Relaxed structures from a DFT study of the reaction H2O(g) → OH* + H* (dissociative adsorption) at the two atoms of one dimer (bare Si and bare Si) on otherwise H-covered Si(001)-2×1

They can include metastable forms and reference structures, such as a clean host or a free molecule. Learned potentials proposed many of the starting structures, and made any amorphous part.

A slab (H48OSi112), relaxed in r2SCAN+rVV10 with the first 64 atoms held:
161
Lattice="15.3748 0 0 0 15.3748 0 0 0 25" pbc="T T F"
H 1.922 0.789 6
H 5.766 0.789 6
H 9.609 0.789 6
H 13.453 0.789 6
H 1.922 3.055 6
H 5.766 3.055 6
H 9.609 3.055 6
H 13.453 3.055 6
H 1.922 4.633 6
H 5.766 4.633 6
H 9.609 4.633 6
H 13.453 4.633 6
H 1.922 6.899 6
H 5.766 6.899 6
H 9.609 6.899 6
H 13.453 6.899 6
H 1.922 8.476 6
H 5.766 8.476 6
H 9.609 8.476 6
H 13.453 8.476 6
H 1.922 10.742 6
H 5.766 10.742 6
H 9.609 10.742 6
H 13.453 10.742 6
H 1.922 12.32 6
H 5.766 12.32 6
H 9.609 12.32 6
H 13.453 12.32 6
H 1.922 14.586 6
H 5.766 14.586 6
H 9.609 14.586 6
H 13.453 14.586 6
Si 1.922 1.922 6.968
Si 5.766 1.922 6.968
Si 9.609 1.922 6.968
Si 13.453 1.922 6.968
Si 1.922 5.766 6.968
Si 5.766 5.766 6.968
Si 9.609 5.766 6.968
Si 13.453 5.766 6.968
Si 1.922 9.609 6.968
Si 5.766 9.609 6.968
Si 9.609 9.609 6.968
Si 13.453 9.609 6.968
Si 1.922 13.453 6.968
Si 5.766 13.453 6.968
Si 9.609 13.453 6.968
Si 13.453 13.453 6.968
Si 0 1.922 8.327
Si 3.844 1.922 8.327
Si 7.687 1.922 8.327
Si 11.531 1.922 8.327
Si 0 5.766 8.327
Si 3.844 5.766 8.327
Si 7.687 5.766 8.327
Si 11.531 5.766 8.327
Si 0 9.609 8.327
Si 3.844 9.609 8.327
Si 7.687 9.609 8.327
Si 11.531 9.609 8.327
Si 0 13.453 8.327
Si 3.844 13.453 8.327
Si 7.687 13.453 8.327
Si 11.531 13.453 8.327
Si 3.878 0 9.686
Si 7.657 0 9.685
Si 11.564 0.001 9.685
Si 15.343 0 9.683
Si 3.873 3.843 9.682
Si 7.654 3.842 9.68
Si 11.568 3.842 9.681
Si 15.337 3.845 9.686
Si 3.875 7.688 9.684
Si 7.662 7.688 9.685
Si 11.568 7.688 9.686
Si 15.339 7.688 9.684
Si 3.874 11.531 9.684
Si 7.654 11.532 9.682
Si 11.564 11.531 9.685
Si 15.337 11.53 9.687
Si 9.61 3.837 10.946
Si 1.923 0 10.958
Si 9.61 -0.001 10.962
Si 1.92 3.844 10.958
Si 1.92 7.688 10.957
Si 9.614 7.69 10.963
Si 1.919 11.531 10.958
Si 9.607 11.531 10.954
Si 5.769 -0.001 11.128
Si 13.455 0 11.124
Si 5.765 3.839 11.119
Si 13.45 3.852 11.134
Si 5.769 7.69 11.12
Si 13.456 7.688 11.133
Si 5.766 11.533 11.123
Si 13.449 11.524 11.134
Si 1.922 1.922 12.273
Si 9.614 1.925 12.274
Si 1.918 5.766 12.273
Si 9.65 5.756 12.262
Si 1.917 9.609 12.274
Si 9.637 9.614 12.281
Si 9.614 13.45 12.273
Si 1.922 13.452 12.274
Si 5.768 1.924 12.529
Si 13.454 1.923 12.524
Si 5.759 5.765 12.512
Si 13.436 5.772 12.543
Si 5.763 9.61 12.524
Si 13.434 9.604 12.544
Si 5.769 13.451 12.531
Si 13.453 13.453 12.524
Si 7.804 5.738 13.726
Si 0.109 1.922 13.767
Si 3.735 1.921 13.766
Si 7.801 1.922 13.77
Si 11.426 1.928 13.767
Si 0.105 5.768 13.767
Si 3.734 5.765 13.763
Si 11.415 5.841 13.805
Si 11.414 9.541 13.809
Si 0.103 9.608 13.767
Si 3.734 9.612 13.765
Si 7.796 9.639 13.762
Si 7.804 13.45 13.771
Si 11.427 13.448 13.767
Si 0.109 13.452 13.766
Si 3.736 13.453 13.767
Si 8.644 7.683 14.728
Si 0.718 0 14.985
Si 3.126 0 14.986
Si 8.414 -0.001 14.989
Si 10.823 0.001 14.983
Si 0.716 3.847 14.986
Si 3.125 3.843 14.983
Si 8.442 3.845 14.977
Si 10.85 3.869 14.974
Si 0.717 7.688 14.988
Si 3.125 7.689 14.98
Si 0.716 11.529 14.985
Si 3.123 11.532 14.986
Si 8.439 11.538 14.998
Si 10.848 11.511 14.98
Si 10.954 7.69 15.236
H 0.185 0 16.38
H 3.662 0.001 16.38
H 7.878 0.001 16.383
H 11.355 0.003 16.378
H 0.189 3.845 16.383
H 3.665 3.849 16.376
H 11.35 3.845 16.382
H 7.89 3.886 16.37
H 0.192 7.685 16.386
H 3.673 7.686 16.373
H 0.185 11.533 16.381
H 3.661 11.53 16.38
H 7.89 11.526 16.388
H 11.363 11.538 16.382
O 8.02 7.581 16.601
H 7.454 6.815 16.785
H 8.86 7.468 17.093

A slab (H48OSi112), relaxed in r2SCAN+rVV10 with the first 64 atoms held:
161
Lattice="15.3748 0 0 0 15.3748 0 0 0 25" pbc="T T F"
H 1.922 0.789 6
H 5.766 0.789 6
H 9.609 0.789 6
H 13.453 0.789 6
H 1.922 3.055 6
H 5.766 3.055 6
H 9.609 3.055 6
H 13.453 3.055 6
H 1.922 4.633 6
H 5.766 4.633 6
H 9.609 4.633 6
H 13.453 4.633 6
H 1.922 6.899 6
H 5.766 6.899 6
H 9.609 6.899 6
H 13.453 6.899 6
H 1.922 8.476 6
H 5.766 8.476 6
H 9.609 8.476 6
H 13.453 8.476 6
H 1.922 10.742 6
H 5.766 10.742 6
H 9.609 10.742 6
H 13.453 10.742 6
H 1.922 12.32 6
H 5.766 12.32 6
H 9.609 12.32 6
H 13.453 12.32 6
H 1.922 14.586 6
H 5.766 14.586 6
H 9.609 14.586 6
H 13.453 14.586 6
Si 1.922 1.922 6.968
Si 5.766 1.922 6.968
Si 9.609 1.922 6.968
Si 13.453 1.922 6.968
Si 1.922 5.766 6.968
Si 5.766 5.766 6.968
Si 9.609 5.766 6.968
Si 13.453 5.766 6.968
Si 1.922 9.609 6.968
Si 5.766 9.609 6.968
Si 9.609 9.609 6.968
Si 13.453 9.609 6.968
Si 1.922 13.453 6.968
Si 5.766 13.453 6.968
Si 9.609 13.453 6.968
Si 13.453 13.453 6.968
Si 0 1.922 8.327
Si 3.844 1.922 8.327
Si 7.687 1.922 8.327
Si 11.531 1.922 8.327
Si 0 5.766 8.327
Si 3.844 5.766 8.327
Si 7.687 5.766 8.327
Si 11.531 5.766 8.327
Si 0 9.609 8.327
Si 3.844 9.609 8.327
Si 7.687 9.609 8.327
Si 11.531 9.609 8.327
Si 0 13.453 8.327
Si 3.844 13.453 8.327
Si 7.687 13.453 8.327
Si 11.531 13.453 8.327
Si 3.878 0 9.686
Si 7.656 0 9.685
Si 11.564 0 9.685
Si 15.343 0 9.682
Si 3.873 3.843 9.683
Si 7.653 3.842 9.681
Si 11.566 3.842 9.683
Si 15.337 3.845 9.687
Si 3.875 7.687 9.684
Si 7.661 7.687 9.685
Si 11.569 7.687 9.685
Si 15.34 7.687 9.684
Si 3.874 11.531 9.684
Si 7.653 11.532 9.681
Si 11.566 11.532 9.683
Si 15.337 11.53 9.687
Si 9.608 3.839 10.949
Si 9.608 11.535 10.949
Si 1.922 0 10.958
Si 9.609 0 10.962
Si 1.919 3.844 10.958
Si 1.921 7.687 10.958
Si 9.615 7.687 10.961
Si 1.919 11.53 10.958
Si 5.769 0 11.129
Si 13.455 0 11.124
Si 5.764 3.841 11.122
Si 13.449 3.852 11.134
Si 5.769 7.688 11.12
Si 13.456 7.687 11.132
Si 5.765 11.534 11.122
Si 13.449 11.522 11.134
Si 1.922 1.922 12.273
Si 9.614 1.924 12.274
Si 1.918 5.766 12.275
Si 9.647 5.758 12.268
Si 1.919 9.608 12.275
Si 9.646 9.617 12.269
Si 1.922 13.452 12.273
Si 9.614 13.45 12.274
Si 5.767 1.924 12.531
Si 13.454 1.922 12.523
Si 5.759 5.766 12.519
Si 13.435 5.773 12.544
Si 5.76 9.609 12.519
Si 13.434 9.602 12.544
Si 5.768 13.451 12.531
Si 13.454 13.453 12.523
Si 7.803 5.738 13.737
Si 7.803 9.636 13.739
Si 0.109 1.922 13.767
Si 3.734 1.922 13.767
Si 7.801 1.922 13.771
Si 11.427 1.927 13.766
Si 0.104 5.769 13.767
Si 3.734 5.765 13.767
Si 11.413 5.844 13.807
Si 11.413 9.532 13.806
Si 0.104 9.606 13.767
Si 3.733 9.61 13.767
Si 11.427 13.448 13.766
Si 0.109 13.452 13.766
Si 3.735 13.453 13.767
Si 7.802 13.452 13.77
Si 8.652 7.687 14.719
Si 0.717 0 14.985
Si 3.125 0 14.986
Si 8.416 0 14.989
Si 10.824 0 14.983
Si 0.715 3.846 14.984
Si 3.123 3.843 14.985
Si 8.445 3.842 14.981
Si 10.853 3.869 14.972
Si 0.718 7.687 14.989
Si 3.127 7.687 14.985
Si 0.715 11.528 14.984
Si 3.123 11.531 14.985
Si 8.445 11.532 14.983
Si 10.853 11.506 14.972
Si 10.957 7.688 15.249
H 0.184 -0.001 16.38
H 3.661 0 16.38
H 7.88 0 16.384
H 11.355 0 16.379
H 0.185 3.843 16.381
H 3.659 3.844 16.379
H 11.356 3.843 16.38
H 7.898 3.875 16.376
H 0.191 7.687 16.386
H 3.67 7.687 16.378
H 0.185 11.532 16.381
H 3.66 11.531 16.38
H 7.898 11.502 16.377
H 11.357 11.532 16.38
O 7.807 7.679 16.536
H 8.11 6.888 17.009
H 8.158 8.435 17.035

A slab (H48OSi112), relaxed in r2SCAN+rVV10 with the first 64 atoms held:
161
Lattice="15.3748 0 0 0 15.3748 0 0 0 25" pbc="T T F"
H 1.922 0.789 6
H 5.766 0.789 6
H 9.609 0.789 6
H 13.453 0.789 6
H 1.922 3.055 6
H 5.766 3.055 6
H 9.609 3.055 6
H 13.453 3.055 6
H 1.922 4.633 6
H 5.766 4.633 6
H 9.609 4.633 6
H 13.453 4.633 6
H 1.922 6.899 6
H 5.766 6.899 6
H 9.609 6.899 6
H 13.453 6.899 6
H 1.922 8.476 6
H 5.766 8.476 6
H 9.609 8.476 6
H 13.453 8.476 6
H 1.922 10.742 6
H 5.766 10.742 6
H 9.609 10.742 6
H 13.453 10.742 6
H 1.922 12.32 6
H 5.766 12.32 6
H 9.609 12.32 6
H 13.453 12.32 6
H 1.922 14.586 6
H 5.766 14.586 6
H 9.609 14.586 6
H 13.453 14.586 6
Si 1.922 1.922 6.968
Si 5.766 1.922 6.968
Si 9.609 1.922 6.968
Si 13.453 1.922 6.968
Si 1.922 5.766 6.968
Si 5.766 5.766 6.968
Si 9.609 5.766 6.968
Si 13.453 5.766 6.968
Si 1.922 9.609 6.968
Si 5.766 9.609 6.968
Si 9.609 9.609 6.968
Si 13.453 9.609 6.968
Si 1.922 13.453 6.968
Si 5.766 13.453 6.968
Si 9.609 13.453 6.968
Si 13.453 13.453 6.968
Si 0 1.922 8.327
Si 3.844 1.922 8.327
Si 7.687 1.922 8.327
Si 11.531 1.922 8.327
Si 0 5.766 8.327
Si 3.844 5.766 8.327
Si 7.687 5.766 8.327
Si 11.531 5.766 8.327
Si 0 9.609 8.327
Si 3.844 9.609 8.327
Si 7.687 9.609 8.327
Si 11.531 9.609 8.327
Si 0 13.453 8.327
Si 3.844 13.453 8.327
Si 7.687 13.453 8.327
Si 11.531 13.453 8.327
Si 3.878 0 9.685
Si 7.657 0 9.685
Si 11.566 0 9.683
Si 15.344 -0.001 9.683
Si 3.873 3.843 9.684
Si 7.648 3.842 9.678
Si 11.564 3.844 9.683
Si 15.339 3.844 9.685
Si 3.877 7.687 9.685
Si 7.663 7.688 9.688
Si 11.568 7.688 9.688
Si 15.341 7.688 9.686
Si 3.873 11.531 9.684
Si 7.648 11.533 9.678
Si 11.565 11.531 9.682
Si 15.338 11.53 9.687
Si 9.6 3.836 10.944
Si 9.603 11.542 10.942
Si 1.923 -0.001 10.958
Si 9.613 0.001 10.957
Si 1.92 3.844 10.959
Si 1.922 7.687 10.959
Si 9.617 7.692 10.971
Si 1.919 11.53 10.958
Si 5.769 0 11.127
Si 5.764 3.84 11.124
Si 13.451 3.847 11.131
Si 5.772 7.688 11.124
Si 13.456 7.689 11.134
Si 5.763 11.534 11.123
Si 13.449 11.525 11.134
Si 13.456 15.372 11.124
Si 1.924 1.921 12.274
Si 9.613 1.923 12.27
Si 1.922 5.765 12.275
Si 9.64 5.754 12.272
Si 1.92 9.609 12.275
Si 9.635 9.63 12.274
Si 1.923 13.452 12.274
Si 9.615 13.453 12.269
Si 5.769 1.923 12.531
Si 13.457 1.919 12.523
Si 5.76 5.765 12.523
Si 13.448 5.767 12.538
Si 5.761 9.61 12.523
Si 13.44 9.606 12.546
Si 5.769 13.453 12.529
Si 13.454 13.451 12.527
Si 0.111 1.921 13.767
Si 3.736 1.921 13.768
Si 7.805 1.92 13.768
Si 11.428 1.918 13.761
Si 7.789 5.717 13.769
Si 0.11 5.767 13.769
Si 3.733 5.765 13.771
Si 11.423 5.8 13.792
Si 0.108 9.607 13.77
Si 3.734 9.61 13.77
Si 11.412 9.564 13.805
Si 7.788 9.659 13.771
Si 7.805 13.447 13.761
Si 11.425 13.442 13.767
Si 0.11 13.452 13.767
Si 3.737 13.452 13.767
Si 8.749 7.688 14.553
Si 0.719 -0.001 14.986
Si 3.127 -0.001 14.986
Si 0.718 3.844 14.987
Si 3.126 3.841 14.988
Si 8.448 3.824 15.001
Si 10.853 3.846 14.983
Si 0.721 7.687 14.99
Si 3.13 7.688 14.99
Si 0.719 11.53 14.987
Si 3.127 11.533 14.988
Si 8.429 11.55 15.015
Si 10.835 11.519 14.999
Si 8.412 15.369 14.98
Si 10.82 15.37 14.979
Si 10.977 7.67 15.18
H 0.185 -0.001 16.38
H 3.663 -0.001 16.38
H 11.353 0 16.374
H 0.185 3.841 16.381
H 3.663 3.843 16.382
H 7.896 3.844 16.387
H 11.374 3.829 16.382
H 0.19 7.685 16.385
H 3.67 7.688 16.382
H 0.186 11.533 16.382
H 3.664 11.532 16.381
H 11.364 11.546 16.396
H 7.842 11.581 16.382
H 7.877 15.369 16.375
H 9.755 8.664 17.315
O 8.938 9.182 17.351
H 9.006 9.718 18.147
